Relaxed surfaces of Cs2Ni2W3O12 (P213)

Miller indices refer to the conventional cell with roughly a = 10.8 Å. A slab's termination, or an adsorbate's site, needn't be the most stable one. Unless it was free, the lattice is the bulk crystal's, which may come from another functional.

A (100) slab (8 Cs, 8 Ni, 48 O and 12 W atoms), relaxed in r2SCAN+U with the first 24 atoms held:
76
Lattice="10.8209 0 0 0 10.8209 0 0 0 27.9848" pbc="T T F"
O 10.763 0.722 12.418
Ni 6.885 1.474 12.518
W 10.239 2.403 12.62
Ni 0.949 9.872 13.043
O 8.534 2.533 13.132
Cs 10.059 6.172 13.231
O 6.984 5.352 13.271
W 3.008 6.783 13.411
O 7.591 10.685 13.6
O 2.151 8.318 13.701
O 0.392 3.23 13.857
O 4.689 6.984 13.934
O 5.802 2.181 14.128
O 10.099 9.247 14.051
O 7.561 7.913 14.284
O 2.181 5.546 14.384
W 8.418 9.448 14.574
O 1.574 0.058 14.714
Cs 4.649 10.059 14.754
O 3.124 2.877 14.852
Ni 6.36 6.36 14.942
W 4.829 3.008 15.365
Ni 1.474 3.936 15.467
O 5.352 4.689 15.566
Cs 0.62 0.581 8.14
O 8.336 0.275 8.174
O 6.349 2.304 8.616
O 9.219 2.972 8.724
O 10.621 8.588 8.707
W 7.913 1.726 9.079
O 2.445 7.712 9.34
O 3.428 0.49 9.518
Ni 9.824 4.426 9.778
W 0.727 7.694 9.884
O 0.07 6.024 9.987
Ni 4 7.057 10.28
Cs 7.882 9.014 10.331
O 4.723 8.808 10.555
O 8.285 5.101 10.744
O 7.945 1.187 10.811
O 5.513 5.955 10.77
W 4.004 10.437 10.921
O 10.651 3.3 11.12
O 0.453 8.528 11.44
Cs 3.079 3.088 11.644
O 6.138 3.239 11.569
W 6.716 4.902 11.584
O 2.877 6.285 11.685
O 5.272 0.518 11.784
O 2.635 10.357 12.04
O 8.045 5.874 15.945
O 10.682 4.892 16.201
Cs 8.489 2.323 16.34
O 8.287 9.947 16.3
W 1.305 0.509 16.4
O 0.727 2.172 16.415
O 5.863 7.703 16.545
O 5.241 2.11 16.865
W 9.415 5.794 17.064
O 2.874 0.31 17.24
O 2.534 4.223 17.175
O 0.102 10.277 17.215
O 10.134 7.424 17.43
Cs 2.473 7.216 17.654
Ni 9.41 9.175 17.704
O 5.481 10.207 17.997
W 6.137 8.537 18.101
Ni 4.413 0.985 18.207
O 8.839 4.921 18.467
O 7.856 8.519 18.645
W 2.502 3.683 18.907
O 3.809 2.439 19.261
O 5.211 7.644 19.278
O 0.938 3.103 19.369
Cs 6.031 4.829 19.842
O 2.924 5.135 19.811

A (100) slab (8 Cs, 8 Ni, 48 O and 12 W atoms), relaxed in r2SCAN+U with the first 32 atoms held:
76
Lattice="10.8209 0 0 0 10.8209 0 0 0 28.3095" pbc="T T F"
O 3.23 5.275 11.841
W 7.813 1.373 12.031
Cs 0.762 0.762 12.211
O 3.836 10.763 12.171
O 2.287 7.944 12.309
Ni 9.872 4.461 12.399
W 0.582 7.813 12.822
Ni 3.936 6.885 12.924
O 0.058 6.132 13.023
O 8.318 5.119 13.6
O 5.546 5.802 13.63
O 7.944 0.86 13.736
Cs 7.668 8.563 13.707
W 4.038 10.239 13.852
O 10.529 3.26 13.952
O 4.551 8.534 13.983
O 6.27 3.124 14.327
O 0.292 8.67 14.357
W 6.783 4.829 14.457
Cs 3.153 3.153 14.602
O 2.877 6.27 14.573
O 5.275 0.392 14.679
O 2.503 10.529 14.709
O 10.763 0.722 15.286
Ni 6.885 1.474 15.386
W 10.239 2.403 15.487
Ni 0.949 9.872 15.911
O 8.534 2.533 16
O 6.984 5.352 16.138
Cs 10.059 6.172 16.098
W 3.008 6.783 16.278
O 7.591 10.685 16.468
Cs 2.167 6.95 7.64
O 10.7 5.288 8.282
O 7.904 5.824 8.313
O 5.051 7.609 8.554
O 9.902 7.927 9.014
W 9.427 6.146 9.111
O 2.644 4.57 9.16
O 4.97 10.244 9.708
W 5.556 8.548 9.93
O 7.338 8.527 10.163
Ni 9.136 9.172 10.227
Cs 6.202 4.766 10.371
Ni 4.479 0.978 10.703
W 2.436 4.062 10.813
O 9.226 5.57 10.811
O 3.292 2.469 11.023
O 8.63 0.091 11.082
O 0.74 3.825 11.315
O 6.15 1.633 11.43
O 4.937 7.724 11.373
O 10.344 8.695 11.674
O 8.713 2.867 11.799
O 2.108 8.278 16.51
O 0.477 3.284 16.636
O 5.884 2.314 16.936
O 4.671 7.044 16.88
O 10.081 9.235 16.994
O 2.191 5.502 17.228
O 7.529 7.879 17.286
O 1.594 0.16 17.498
W 8.384 9.473 17.497
Ni 6.342 6.388 17.606
Cs 4.619 10.177 17.938
O 3.483 3.117 18.147
Ni 1.684 3.761 18.082
W 5.265 3.137 18.38
O 5.851 4.833 18.601
O 8.177 9.981 19.15
W 1.394 0.735 19.198
O 0.919 2.517 19.295
O 5.77 2.199 19.755
O 2.916 0.413 19.996
O 0.121 10.698 20.028
Cs 8.653 1.539 20.67

A (110) slab (16 Cs, 16 Ni, 96 O and 24 W atoms), relaxed in r2SCAN+U with the first 96 atoms held:
152
Lattice="10.8209 0 0 0 15.3031 0 0 0 34.4058" pbc="T T F"
O 2.503 5.14 12.476
O 7.944 6.643 12.603
O 8.67 9.501 12.64
W 2.403 10.918 12.822
Ni 0.949 3.826 12.861
O 5.275 5.645 12.938
W 9.448 13.588 12.916
O 0.722 10.405 13.049
O 10.099 2.672 13.132
Cs 6.172 11.477 13.126
W 8.418 2.444 13.644
O 10.763 5.449 13.601
O 9.247 12.029 13.734
O 5.702 15.054 13.668
O 7.591 4.007 13.83
O 9.961 14.886 14.029
Cs 4.649 2.748 14.203
Ni 6.885 5.911 14.203
Ni 9.872 10.135 14.203
Cs 2.257 14.67 14.203
O 3.23 11.104 14.385
O 10.529 8.187 14.452
O 6.27 7.826 14.621
O 1.574 3.357 14.755
Cs 3.153 7.652 14.837
W 10.239 6.495 14.932
O 8.288 1.601 15.212
O 8.534 6.225 15.387
W 5.992 14.575 15.36
O 8.318 9.75 15.518
O 5.018 13.115 15.65
O 7.697 14.12 15.63
O 5.802 5.272 15.842
O 0.058 10.875 15.827
Ni 9.346 0 15.944
W 6.783 8.939 15.919
O 5.546 10.212 16.023
O 0.136 1.265 16.21
W 1.373 2.538 16.314
Ni 3.936 11.477 16.289
O 5.469 0.603 16.406
O 0.392 6.205 16.391
O 2.287 12.661 16.603
O 10.429 13.665 16.583
O 2.908 1.727 16.715
O 3.124 5.252 16.846
W 0.582 12.206 16.873
O 2.877 9.877 17.02
W 4.829 4.982 17.301
Cs 8.563 3.826 17.396
O 6.984 8.121 17.478
O 0.86 3.651 17.612
O 8.64 0.373 17.848
O 5.119 3.291 17.78
Ni 4.461 1.343 18.029
Ni 1.474 5.566 18.029
Cs 10.059 8.729 18.029
Cs 7.668 12.111 18.029
O 4.551 11.895 18.204
O 2.181 7.47 18.402
O 3.836 14.752 18.498
O 5.352 6.028 18.632
W 3.008 9.033 18.589
O 0.292 11.726 18.564
Cs 0.762 0 19.107
O 4.689 8.806 19.101
O 6.132 1.072 19.183
O 10.685 5.832 19.294
W 4.038 13.193 19.317
W 7.813 0.559 19.411
Ni 6.36 7.652 19.372
O 3.26 1.976 19.593
O 2.533 4.835 19.63
O 7.913 6.337 19.756
O 2.151 9.914 19.879
O 7.561 9.215 20.005
O 2.503 12.792 20.128
O 8.67 1.85 20.291
O 7.944 14.294 20.254
W 2.403 3.266 20.473
Ni 0.949 11.477 20.512
W 9.448 5.936 20.567
O 5.275 13.297 20.59
O 0.722 2.754 20.701
Cs 6.172 3.826 20.778
O 10.099 10.323 20.783
O 5.702 7.403 21.32
W 8.418 10.095 21.296
O 10.763 13.1 21.252
O 9.247 4.377 21.386
O 7.591 11.658 21.482
O 9.961 7.234 21.681
Ni 9.872 2.483 21.855
Cs 2.257 7.018 21.855
Cs 4.649 10.4 21.855
Ni 6.885 13.562 21.855
O 5.446 12.889 8.166
Cs 5.948 2.529 8.862
O 3.026 1.915 9.197
O 2.855 13.071 9.298
W 4.585 12.647 9.634
O 4.715 10.9 10.117
O 8.762 7.961 10.248
O 4.485 4.296 10.545
Ni 1.546 13.463 10.635
Ni 4.48 9.038 10.671
O 3.861 7.145 10.776
W 3.032 1.433 10.868
O 5.324 13.716 10.889
O 2.16 15.2 11.086
Cs 0.675 7.624 11.314
O 4.758 1.204 11.361
O 6.177 8.742 11.423
O 10.706 13.44 11.648
W 4.049 5.572 11.659
W 7.864 8.194 11.728
Ni 6.306 15.228 11.841
O 2.151 2.546 11.961
O 3.149 9.531 11.979
O 2.56 12.467 11.964
O 7.887 13.999 12.163
O 7.509 1.522 12.401
O 3.223 3.503 22.032
O 10.358 0.529 22.103
O 1.591 11.138 22.426
W 10.108 14.129 22.554
O 5.997 15.115 22.728
O 8.306 9.269 22.87
O 8.026 1.971 23.009
W 6.084 6.954 23.024
O 8.422 13.733 23.077
O 7.813 6.545 23.262
Cs 3.04 13.771 23.256
O 5.069 5.506 23.403
O 10.794 3.241 23.493
Ni 9.464 7.65 23.508
W 6.565 1.241 23.702
O 5.254 2.476 23.782
Ni 3.975 3.959 23.759
O 2.865 9.117 23.919
W 1.427 10.119 23.913
O 5.666 8.314 24.012
O 10.764 9.091 23.968
O 0.226 13.887 24.02
O 10.592 6.128 24.198
O 2.329 4.696 24.437
W 0.53 4.555 24.573
Cs 9.081 11.415 25.206
O 6.976 0.713 25.315
O 1.392 11.211 25.289
Cs 9.854 1.308 25.642
O 0.105 4.011 26.175

A (111) slab (16 Cs, 16 Ni, 96 O and 24 W atoms), relaxed in r2SCAN+U with the first 64 atoms held:
152
Lattice="15.3031 0 0 7.6515 13.2529 0 0 0 30.2666" pbc="T T F"
O 14.834 1.603 12.559
O 21.801 12.045 12.559
O 9.275 12.857 12.559
Ni 7.652 4.418 12.67
Cs 10.844 1.843 13.403
Cs 3.826 2.94 13.403
Cs 8.285 8.47 13.403
O 12.08 5.737 13.459
O 19.598 7.593 13.459
O 14.231 13.176 13.459
Ni 0 0 13.744
O 7.278 2.742 13.817
O 9.29 4.933 13.817
O 6.387 5.579 13.817
O 16.749 5.683 14.113
O 11.85 9.159 14.113
O 17.31 11.664 14.113
Cs 15.303 8.835 14.437
W 7.092 1.164 14.616
W 10.749 5.56 14.616
W 5.114 6.529 14.616
Cs 14.226 3.796 14.784
Cs 20.206 10.422 14.784
Cs 11.477 12.288 14.784
O 13.74 0.615 14.955
O 1.315 1.046 14.955
O 7.9 11.591 14.955
O 8.66 0.784 15.379
O 4 5.361 15.379
O 10.294 7.108 15.379
O 5.802 1.355 15.829
O 11.228 4.347 15.829
O 5.924 7.551 15.829
Ni 17.388 5.621 16.075
O 13.078 7.349 16.061
O 17.703 7.651 16.061
Ni 11.477 8.636 16.075
O 15.129 11.505 16.061
Ni 17.044 12.248 16.075
O 17.122 3.576 16.178
O 9.839 9.889 16.178
O 18.948 13.04 16.178
W 12.859 0.57 16.504
W 1.716 1.832 16.504
Cs 7.652 4.418 16.543
W 8.38 10.851 16.504
O 15.484 5.983 16.788
O 12.742 10.105 16.788
O 17.683 10.418 16.788
O 3.274 1.194 17.056
O 12.631 2.239 17.056
O 7.049 9.82 17.056
W 13.921 6.55 17.417
W 17.973 8.781 17.417
W 14.015 11.174 17.417
O 15.721 1.607 17.709
O 8.835 12.088 17.709
O 21.354 12.811 17.709
Ni 5.168 1.434 17.799
O 9.854 2.509 17.822
O 4.898 3.464 17.822
Ni 11.477 3.759 17.799
O 8.203 7.279 17.822
Ni 6.309 8.06 17.799
Cs 0 -0.001 8.143
O 7.982 2.543 8.677
O 5.865 5.067 8.679
O 9.109 5.641 8.678
O 15.384 2.562 9.77
O 9.831 11.902 9.77
O 20.695 12.041 9.77
O 9.889 0.834 9.998
O 3.431 4.271 9.998
O 9.635 8.147 9.998
Ni 11.574 0.054 10.173
W 8.351 1.813 10.182
Ni 1.912 3.203 10.173
W 5.047 5.114 10.183
W 9.557 6.325 10.182
Cs 15.302 8.835 10.217
Ni 9.469 9.996 10.173
O 2.48 1.39 10.518
O 12.86 1.452 10.516
O 7.616 10.411 10.519
O 6.975 0.726 10.62
O 11.185 5.676 10.621
O 4.793 6.849 10.619
W 14.194 2.443 11.139
W 21.393 11.07 11.139
W 10.323 12.991 11.139
O 8.648 3.037 11.456
O 5.957 4.243 11.457
O 8.347 5.972 11.456
O 17.452 6.879 11.531
O 12.536 7.952 11.531
O 15.922 11.673 11.53
O 13.478 3.993 11.623
O 20.409 9.675 11.623
O 12.022 12.838 11.623
Ni 12.782 5.914 11.672
Ni 19.094 8.112 11.672
Ni 14.035 12.478 11.672
O 16.487 4.07 11.77
O 10.584 10.193 11.77
O 18.838 12.242 11.769
O 14.741 6.405 12.141
O 17.688 9.563 12.142
O 13.479 10.537 12.141
W 16.386 5.756 12.39
W 12.095 9.437 12.39
W 17.428 11.311 12.39
O 13.048 5.095 17.829
O 19.67 8.753 17.828
O 13.191 12.658 17.827
O 18.094 5.585 17.945
O 11.092 8.043 17.944
O 16.722 12.879 17.944
O 7.105 1.78 18.379
O 10.211 5.264 18.376
O 5.639 6.211 18.377
W 8.808 1.288 18.582
W 4.363 4.981 18.582
W 9.784 6.984 18.582
O 14.119 7.528 18.933
O 17.025 8.461 18.931
O 14.768 10.515 18.931
Ni -0.001 0 19.007
Ni 15.302 8.835 19.441
O 4.457 1.387 19.666
O 11.872 3.172 19.67
O 6.622 8.698 19.668
O 1.698 0.316 20.056
O 14.179 1.314 20.053
O 7.074 11.624 20.053
Cs 16.389 3.755 20.245
Cs 10.366 10.435 20.24
Cs 19.154 12.31 20.247
O 9.11 1.192 20.312
O 4.13 4.765 20.312
O 9.716 7.295 20.311
W 3.229 0.801 20.845
W 12.993 2.393 20.844
W 6.734 10.056 20.845
Cs 6.597 1.203 21.729
O 13.799 3.737 21.681
Cs 11.033 5.163 21.736
Cs 5.352 6.959 21.732
O 20.471 10.079 21.682
O 11.645 12.684 21.676
O 12.006 1.488 21.978
O 2.945 2.107 21.982
O 8.012 9.653 21.978
